Relaxed structures from a DFT study of these cases:
- the reaction Li* + F* → Li vacancy + LiF(g) at a top Li atom (originally bonded to 5 F) on LiF(100)
- the reaction Li* + F* + 2 pyridine(g) → Li vacancy + LiF(py)2(g) (py = pyridine) at a top Li atom (originally bonded to 5 F) on LiF(100)
- the etch reaction LiF(s) + 2 pyridine(g) → LiF(py)2(g) (py = pyridine) of bulk LiF (Fm-3m)
- a top Li atom (originally bonded to 5 F) carrying 1 py (py = pyridine) on LiF(100)

They can include metastable forms and reference structures, such as a clean host or a free molecule. Learned potentials proposed many of the starting structures, and made any amorphous part.

A molecule (C10FH10LiN2), relaxed in r2SCAN+rVV10:
24
C10FH10LiN2
Li 0.034 -0.213 -0.591
F 0.147 -0.794 -2.149
N -1.337 -1.3 0.459
C -1.856 -1.336 1.69
C -2.816 -2.256 2.082
C -3.259 -3.187 1.152
C -2.725 -3.158 -0.128
C -1.767 -2.202 -0.437
H -1.486 -0.593 2.389
H -3.202 -2.24 3.093
H -4.008 -3.921 1.423
H -3.042 -3.865 -0.884
H -1.301 -2.114 -1.418
N 1.32 1.352 -0.342
C 1.683 2.206 0.62
C 2.635 3.196 0.436
C 3.243 3.307 -0.807
C 2.873 2.425 -1.812
C 1.909 1.463 -1.543
H 1.187 2.088 1.578
H 2.891 3.861 1.25
H 3.991 4.069 -0.987
H 3.321 2.476 -2.796
H 1.565 0.735 -2.278
